Relaxed surfaces of ScMnRh2 (P4/mmm)

Miller indices refer to the conventional cell with roughly a = 4.4 Å, c = 3.2 Å. A slab's termination, or an adsorbate's site, needn't be the most stable one. Unless it was free, the lattice is the bulk crystal's, which may come from another functional.

A (111) slab (5 Mn, 10 Rh and 5 Sc atoms, net moment 23.6 μB), relaxed in r2SCAN:
20
Lattice="5.403 0 0 1.8452 5.0782 0 0 0 23.7487" pbc="T T F"
Sc 5.451 3.819 7.383
Mn 1.741 1.22 7.498
Rh 4.487 1.265 7.573
Rh 2.721 3.785 7.573
Rh 6.27 2.525 9.645
Rh 4.515 5.03 9.645
Sc 3.58 2.508 9.665
Mn 7.2 5.044 9.671
Sc 1.713 1.2 11.874
Rh 4.414 1.2 11.874
Rh 2.635 3.739 11.874
Mn 5.337 3.739 11.874
Mn 3.473 2.434 14.078
Rh 6.159 2.447 14.104
Rh 4.404 4.953 14.104
Sc 7.093 4.97 14.084
Rh 4.341 1.135 16.176
Rh 2.549 3.692 16.176
Mn 1.684 1.18 16.251
Sc 5.222 3.659 16.366

A (100) slab (3 Mn, 6 Rh and 3 Sc atoms, net moment 14.2 μB), relaxed in r2SCAN with the first 4 atoms held:
12
Lattice="3.1575 0 0 0 4.3844 0 0 0 25.8609" pbc="T T F"
Sc 0 0 11.834
Rh 1.579 2.192 11.834
Rh 1.579 0 14.027
Mn 0 2.192 14.027
Sc 0 0 7.415
Rh 1.579 2.192 7.601
Rh 1.579 0 9.618
Mn 0 2.192 9.662
Sc 0 0 16.236
Rh 1.579 2.192 16.221
Rh 1.579 0 18.326
Mn 0 2.192 18.414

A (311) slab (9 Mn, 18 Rh and 9 Sc atoms, net moment 42.8 μB), relaxed in r2SCAN:
36
Lattice="5.403 0 0 -0.1327 8.8492 0 0 0 25.0558" pbc="T T F"
Mn 5.248 4.517 7.528
Sc -0.07 8.791 7.474
Rh 2.543 4.498 7.644
Rh 2.596 8.802 7.653
Sc 3.474 2.228 8.621
Rh 0.772 2.204 8.671
Mn 3.495 6.648 8.737
Rh 0.785 6.679 8.709
Mn 1.785 0.039 10.018
Rh 4.502 0.032 9.962
Sc 1.703 4.434 10.017
Rh 4.396 4.437 10.006
Rh 2.652 2.243 11.238
Mn 5.338 2.243 11.229
Rh 2.582 6.681 11.277
Sc 5.281 6.68 11.256
Rh 0.856 0.053 12.528
Sc 3.558 0.053 12.528
Rh 0.79 4.478 12.528
Mn 3.491 4.478 12.528
Sc 1.702 2.276 13.8
Rh 4.401 2.274 13.779
Mn 1.645 6.713 13.827
Rh 4.331 6.713 13.817
Mn 5.33 0.068 15.038
Rh 2.587 4.519 15.05
Sc 5.28 4.521 15.039
Rh 2.613 0.075 15.094
Rh 0.795 2.277 16.347
Mn 3.488 2.308 16.318
Sc 3.508 6.728 16.435
Rh 0.807 6.752 16.385
Rh 4.386 0.154 17.403
Rh 4.44 4.458 17.412
Mn 1.734 4.439 17.527
Sc 1.65 0.165 17.582

A (101) slab (10 Mn, 20 Rh and 10 Sc atoms, net moment 46.8 μB), relaxed in r2SCAN:
40
Lattice="5.403 0 0 0 8.7688 0 0 0 27.7111" pbc="T T F"
Mn 1.94 6.577 7.634
Rh 4.638 6.577 7.708
Sc 5.334 0.087 8.641
Sc 5.334 4.297 8.641
Rh 2.65 4.398 8.839
Rh 2.65 8.755 8.839
Rh 0.904 2.192 9.974
Rh 0.877 6.577 10.03
Mn 3.624 2.192 10.053
Mn 3.614 6.577 10.058
Sc 1.82 0.003 11.283
Rh 4.548 0.006 11.263
Sc 1.82 4.381 11.283
Rh 4.548 4.378 11.263
Mn 0.071 2.192 12.56
Rh 2.777 2.192 12.586
Mn 0.058 6.577 12.581
Rh 2.752 6.577 12.58
Rh 0.989 0 13.856
Sc 3.69 0 13.856
Rh 0.989 4.384 13.856
Sc 3.69 4.384 13.856
Mn 1.92 2.192 15.13
Rh 4.629 2.192 15.131
Rh 4.604 6.577 15.125
Mn 1.907 6.577 15.151
Sc 0.158 4.387 16.428
Rh 2.833 4.391 16.448
Sc 0.158 8.766 16.428
Rh 2.833 8.763 16.448
Rh 1.101 2.192 17.681
Mn 3.767 2.192 17.653
Rh 1.074 6.577 17.737
Mn 3.757 6.577 17.658
Rh 4.731 0.014 18.872
Rh 4.731 4.37 18.872
Sc 2.047 4.471 19.07
Sc 2.047 8.682 19.07
Rh 2.743 2.192 20.003
Mn 0.038 2.192 20.077

A (212) slab (18 Mn, 36 Rh and 18 Sc atoms, net moment 85.4 μB), relaxed in r2SCAN:
72
Lattice="5.403 0 0 -1.7125 18.2709 0 0 0 25.9672" pbc="T T F"
Rh 4.355 1.614 7.645
Mn 1.63 1.701 7.596
Sc 1.867 17.523 7.994
Sc 0.042 8.545 8.108
Rh -0.846 17.533 8.205
Rh 2.693 8.393 8.282
Mn 1.74 5.969 8.712
Rh 4.528 6.103 8.766
Mn 3.579 15.045 8.757
Rh 0.916 15.109 8.809
Sc 3.65 3.554 9.168
Sc 0.1 12.585 9.198
Rh 0.905 3.523 9.286
Rh 2.779 12.628 9.402
Mn -0.062 1.025 9.943
Rh 2.666 1.033 9.906
Rh -0.875 10.195 9.881
Mn 1.812 10.175 9.954
Rh 0.861 7.742 10.527
Sc 0.024 16.84 10.54
Rh 2.71 16.843 10.515
Sc 3.576 7.731 10.568
Rh 2.656 5.242 11.106
Mn -0.054 5.258 11.12
Rh -0.886 14.343 11.135
Mn 1.8 14.361 11.147
Sc 1.731 2.79 11.706
Rh 4.413 2.798 11.706
Rh 0.858 11.915 11.73
Sc 3.582 11.904 11.765
Rh 0.793 0.322 12.369
Mn 3.49 0.32 12.368
Mn -0.07 9.456 12.383
Rh 2.618 9.451 12.414
Sc 1.713 6.98 12.984
Rh 4.414 6.98 12.984
Rh 0.856 16.115 12.984
Sc 3.558 16.115 12.984
Rh 0.807 4.508 13.554
Mn 3.496 4.503 13.585
Mn -0.065 13.64 13.6
Rh 2.633 13.637 13.598
Rh 2.567 2.044 14.237
Sc -0.157 2.055 14.203
Rh -0.988 11.161 14.261
Sc 1.694 11.169 14.261
Mn 3.479 8.701 14.848
Mn -0.088 17.869 14.82
Rh 2.598 17.886 14.833
Rh 0.769 8.717 14.861
Sc -0.151 6.228 15.399
Rh 2.564 6.217 15.44
Sc 1.689 15.39 15.427
Rh -0.997 15.387 15.452
Mn 1.613 3.784 16.013
Mn 3.487 12.934 16.024
Rh 4.3 3.764 16.086
Rh 0.759 12.927 16.062
Rh 0.646 1.331 16.566
Rh 2.521 10.436 16.681
Sc 3.325 1.374 16.769
Sc -0.225 10.405 16.799
Rh 4.3 7.856 17.201
Rh 0.797 17.121 17.158
Mn 3.537 17.185 17.21
Mn 1.685 7.99 17.255
Rh 0.732 5.566 17.685
Rh 2.558 14.697 17.762
Sc 3.383 5.414 17.859
Sc -0.154 14.707 17.974
Rh -0.93 12.345 18.322
Mn 1.795 12.258 18.371

A (211) slab (14 Mn, 28 Rh and 14 Sc atoms, net moment 66.1 μB), relaxed in r2SCAN:
56
Lattice="5.403 0 0 -1.978 13.4882 0 0 0 26.56" pbc="T T F"
Sc 3.646 1.941 7.514
Rh 0.915 1.868 7.661
Mn -0.213 13.052 8.332
Mn 3.39 6.399 8.384
Rh 2.493 13.094 8.413
Rh 0.69 6.343 8.481
Sc 1.624 3.931 9.03
Sc 3.42 10.551 9.009
Rh 4.33 3.9 9.08
Rh 0.694 10.681 9.215
Rh 2.648 1.524 9.949
Rh -1.068 8.283 9.936
Mn -0.062 1.506 10.005
Mn 1.612 8.269 9.952
Sc -0.147 5.836 10.806
Rh 2.543 5.841 10.792
Rh -1.123 12.547 10.775
Sc 1.595 12.572 10.79
Rh 0.802 3.447 11.603
Mn 3.488 3.45 11.597
Mn -0.183 10.182 11.608
Rh 2.541 10.179 11.577
Sc 3.432 7.794 12.435
Sc 1.705 1.033 12.455
Rh 4.404 1.052 12.462
Rh 0.737 7.793 12.46
Mn 1.646 5.389 13.28
Rh 4.348 5.389 13.28
Rh 0.657 12.133 13.28
Mn 3.359 12.133 13.28
Sc -0.14 2.984 14.125
Rh 2.555 2.985 14.1
Rh -1.112 9.726 14.098
Sc 1.588 9.745 14.105
Rh 0.751 0.599 14.983
Mn 3.475 0.596 14.952
Mn -0.195 7.328 14.963
Rh 2.491 7.331 14.957
Rh 0.749 4.937 15.768
Sc 3.44 4.942 15.754
Sc -0.28 11.694 15.77
Rh 2.437 11.719 15.785
Mn 1.68 2.509 16.608
Rh 4.36 2.495 16.624
Rh 0.645 9.254 16.611
Mn 3.355 9.272 16.555
Rh 2.598 0.097 17.345
Sc 1.668 6.847 17.53
Rh 4.366 6.878 17.48
Sc 5.275 0.227 17.551
Rh 2.603 4.435 18.079
Rh -1.178 11.172 18.147
Mn -0.098 4.379 18.176
Mn 1.527 11.215 18.228
Rh 2.377 8.91 18.899
Sc -0.354 8.837 19.046

A (211) slab (7 Mn, 14 Rh and 7 Sc atoms, net moment 33.2 μB), relaxed in r2SCAN with the first 12 atoms held:
28
Lattice="5.403 0 0 1.7125 6.7441 0 0 0 25.7272" pbc="T T F"
Sc 1.713 3.894 10.781
Rh 4.414 3.894 10.781
Rh 2.635 1.495 11.614
Mn 5.337 1.495 11.614
Rh 2.569 5.841 12.447
Sc 5.27 5.841 12.447
Mn 3.491 3.442 13.28
Rh 6.193 3.442 13.28
Sc 1.713 1.043 14.113
Rh 4.414 1.043 14.113
Mn 1.646 5.389 14.946
Rh 4.348 5.389 14.946
Sc 0.087 0.014 7.495
Rh 4.485 6.684 7.66
Mn 5.306 4.349 8.3
Rh 2.577 4.442 8.376
Rh 0.806 1.932 9.102
Sc 3.501 1.963 9.051
Rh 6.205 6.317 9.945
Mn 3.496 6.299 9.995
Rh 2.595 3.003 15.762
Sc 5.275 2.999 15.753
Rh 0.815 0.539 16.612
Mn 3.537 0.559 16.616
Rh 6.208 4.863 17.342
Sc 3.462 4.981 17.53
Rh 4.362 2.569 18.07
Mn 1.715 2.417 18.156

A (212) slab (9 Mn, 18 Rh and 9 Sc atoms, net moment 42.7 μB), relaxed in r2SCAN with the first 16 atoms held:
36
Lattice="5.403 0 0 1.8452 9.1354 0 0 0 25.3524" pbc="T T F"
Sc 3.558 7.698 10.524
Rh 6.259 7.698 10.524
Rh 2.635 5.235 11.139
Mn 5.337 5.235 11.139
Sc 1.713 2.771 11.754
Rh 4.414 2.771 11.754
Rh 0.79 0.308 12.369
Mn 3.491 0.308 12.369
Sc 1.713 6.98 12.984
Rh 4.414 6.98 12.984
Mn 3.491 4.516 13.598
Rh 6.193 4.516 13.598
Rh 2.569 2.053 14.213
Sc 5.27 2.053 14.213
Mn 3.491 8.724 14.828
Rh 6.193 8.724 14.828
Mn 1.621 1.711 7.609
Rh 4.347 1.621 7.655
Sc 5.419 8.393 7.992
Rh 2.697 8.407 8.196
Mn 1.735 5.914 8.722
Rh 4.502 6.013 8.779
Sc 3.627 3.522 9.216
Rh 0.883 3.501 9.323
Rh 2.653 1.022 9.921
Mn 5.329 1.015 9.954
Rh 2.575 6.228 15.448
Sc 5.257 6.248 15.406
Mn 1.622 3.783 16.037
Rh 4.308 3.764 16.092
Rh 0.649 1.318 16.575
Sc 3.33 1.345 16.752
Rh 4.354 7.926 17.168
Mn 1.713 8.017 17.224
Rh 6.15 5.6 17.686
Sc 3.4 5.434 17.853

A (221) slab (16 Mn, 32 Rh and 16 Sc atoms, net moment 75.2 μB), relaxed in r2SCAN:
64
Lattice="6.2004 0 0 0 14.07 0 0 0 26.0318" pbc="T T F"
Rh 1.542 0.776 7.674
Rh 4.659 0.776 7.674
Sc 3.1 12.761 8.065
Sc 0 5.423 8.166
Mn 3.1 5.64 8.232
Mn 0 12.834 8.212
Rh 1.548 3.613 8.85
Rh 4.652 3.613 8.85
Rh 1.557 10.753 8.962
Rh 4.644 10.753 8.962
Sc 0 8.58 9.449
Mn 3.1 8.586 9.5
Mn 0 1.495 9.582
Sc 3.1 1.476 9.557
Rh 1.514 6.453 10.129
Rh 4.686 6.453 10.129
Rh 1.572 13.451 10.263
Rh 4.629 13.451 10.263
Mn 0 4.307 10.916
Sc 3.1 4.316 10.915
Sc 0 11.346 10.967
Mn 3.1 11.352 10.967
Rh 1.55 2.208 11.645
Rh 4.65 2.208 11.645
Rh 1.54 9.215 11.598
Rh 4.661 9.215 11.598
Sc 0 0.097 12.332
Mn 3.1 0.091 12.333
Mn 0 7.14 12.288
Sc 3.1 7.147 12.292
Rh 1.554 5.047 12.984
Rh 4.646 5.047 12.984
Rh 1.554 12.061 13.048
Rh 4.646 12.061 13.048
Sc 0 2.941 13.7
Mn 3.1 2.947 13.699
Mn 0 9.968 13.744
Sc 3.1 9.961 13.74
Rh 1.55 0.83 14.386
Rh 4.65 0.83 14.386
Rh 1.54 7.893 14.434
Rh 4.661 7.893 14.434
Sc 0 5.762 15.065
Mn 3.1 5.756 15.065
Mn 0 12.801 15.116
Sc 3.1 12.792 15.116
Rh 1.572 3.657 15.769
Rh 4.629 3.657 15.769
Rh 1.514 10.656 15.903
Rh 4.686 10.656 15.903
Mn 0 1.543 16.45
Sc 3.1 1.562 16.475
Mn 3.1 8.522 16.532
Sc 0 8.528 16.583
Rh 1.557 6.356 17.07
Rh 4.644 6.356 17.07
Rh 1.548 13.495 17.182
Rh 4.652 13.495 17.182
Mn 0 4.274 17.82
Mn 3.1 11.468 17.8
Sc 0 11.686 17.866
Sc 3.1 4.347 17.967
Rh 1.542 2.262 18.358
Rh 4.659 2.262 18.358

A (112) slab (16 Mn, 32 Rh and 16 Sc atoms, net moment 75.2 μB), relaxed in r2SCAN:
64
Lattice="6.2004 0 0 0 13.9162 0 0 0 26.1548" pbc="T T F"
Rh 1.502 13.256 7.71
Rh 4.698 13.256 7.71
Sc 0 1.39 8.076
Mn 3.1 1.399 8.223
Sc 0 8.468 8.152
Mn 3.1 8.596 8.323
Rh 1.459 10.438 8.872
Rh 4.741 10.438 8.872
Rh 1.556 3.428 8.968
Rh 4.644 3.428 8.968
Sc 3.1 5.553 9.42
Sc 3.1 12.498 9.532
Mn 0 5.591 9.584
Mn 0 12.607 9.675
Rh 1.536 7.673 10.171
Rh 4.665 7.673 10.171
Rh 1.546 0.747 10.277
Rh 4.654 0.747 10.277
Sc 0 2.849 10.979
Mn 3.1 2.852 10.998
Sc 0 9.799 10.977
Mn 3.1 9.815 10.965
Rh 1.572 4.979 11.634
Rh 4.628 4.979 11.634
Rh 1.559 11.909 11.695
Rh 4.642 11.909 11.695
Sc 3.1 7.046 12.341
Mn 0 0.111 12.373
Sc 3.1 0.099 12.364
Mn 0 7.053 12.372
Rh 1.546 2.212 13.09
Rh 4.655 2.212 13.09
Rh 1.555 9.148 13.064
Rh 4.646 9.148 13.064
Sc 0 4.314 13.814
Mn 3.1 4.307 13.782
Mn 3.1 11.248 13.781
Sc 0 11.261 13.79
Rh 1.528 6.381 14.521
Rh 4.672 6.381 14.521
Rh 1.542 13.367 14.459
Rh 4.659 13.367 14.459
Mn 0 1.544 15.19
Sc 3.1 1.56 15.178
Mn 0 8.507 15.157
Sc 3.1 8.511 15.176
Rh 1.554 10.613 15.878
Rh 4.647 10.613 15.878
Rh 1.565 3.687 15.984
Rh 4.636 3.687 15.984
Mn 3.1 12.669 16.48
Mn 3.1 5.768 16.57
Sc 0 12.778 16.622
Sc 0 5.807 16.735
Rh 1.544 7.932 17.187
Rh 4.656 7.932 17.187
Rh 1.641 0.922 17.283
Rh 4.559 0.922 17.283
Mn 0 2.763 17.831
Mn 0 9.961 17.932
Sc 3.1 2.892 18.002
Sc 3.1 9.97 18.079
Rh 1.598 12.02 18.445
Rh 4.602 12.02 18.445

A (101) slab (5 Mn, 10 Rh and 5 Sc atoms, net moment 23.8 μB), relaxed in r2SCAN with the first 8 atoms held:
20
Lattice="4.3844 0 0 0 5.403 0 0 0 26.43" pbc="T T F"
Mn 2.192 0.066 11.293
Rh 2.192 2.768 11.293
Rh 0 0.989 12.574
Sc 0 3.69 12.574
Mn 2.192 1.912 13.856
Rh 2.192 4.613 13.856
Sc 0 0.133 15.137
Rh 0 2.834 15.137
Sc 0 5.297 7.446
Rh 0 2.608 7.637
Rh 2.192 0.849 8.665
Mn 2.192 3.578 8.733
Sc 0 1.804 10.022
Rh 0 4.531 9.971
Rh 2.192 1.061 16.407
Mn 2.192 3.746 16.373
Rh 0 4.699 17.668
Sc 0 2.027 17.764
Mn 2.192 0.083 18.843
Rh 2.192 2.845 18.775

A (102) slab (14 Mn, 28 Rh and 14 Sc atoms, net moment 66.4 μB), relaxed in r2SCAN:
56
Lattice="8.7688 0 0 0 9.3199 0 0 0 25.2978" pbc="T T F"
Rh 0.038 2.612 7.736
Mn 2.199 7.473 7.715
Sc 8.718 5.127 8.136
Sc 4.485 5.284 8.206
Rh 6.582 0.395 8.43
Rh 2.113 0.632 8.353
Mn 6.605 3.078 9.013
Mn 2.188 3.184 9.03
Rh 4.43 7.735 8.965
Rh 8.707 7.665 8.955
Sc 4.376 1.055 9.536
Rh 2.211 5.717 9.59
Rh 6.582 5.703 9.616
Sc 8.739 0.969 9.691
Rh 4.395 3.696 10.335
Rh 0.002 3.672 10.412
Mn 2.194 8.343 10.431
Mn 6.56 8.309 10.521
Sc 0.009 6.256 11.14
Rh 2.199 1.603 11.17
Rh 6.553 1.591 11.181
Sc 4.387 6.282 11.159
Mn 2.188 4.21 11.898
Mn 6.583 4.199 11.894
Rh 4.375 8.889 11.911
Rh 0.005 8.85 11.955
Sc 4.378 2.147 12.622
Rh 2.195 6.815 12.62
Sc 8.762 2.132 12.676
Rh 6.58 6.784 12.678
Rh 4.39 4.748 13.343
Mn 2.198 0.08 13.404
Mn 6.573 0.069 13.4
Rh 8.759 4.71 13.387
Rh 2.169 2.688 14.116
Rh 6.583 2.676 14.128
Sc 0.002 7.317 14.139
Sc 4.393 7.343 14.158
Mn 2.175 5.29 14.777
Rh 4.386 0.607 14.886
Mn 6.579 5.256 14.866
Rh 0.01 0.583 14.962
Sc 4.355 3.31 15.607
Rh 2.197 7.896 15.681
Rh 6.595 7.882 15.708
Sc 8.761 3.224 15.762
Mn 6.573 1.095 16.268
Mn 2.22 1.201 16.285
Rh 0.046 5.864 16.333
Rh 4.322 5.934 16.343
Rh 6.498 3.647 16.945
Rh 2.198 3.884 16.868
Sc 0.1 8.314 17.092
Sc 4.333 8.472 17.162
Rh 4.422 1.667 17.562
Mn 6.584 6.126 17.583
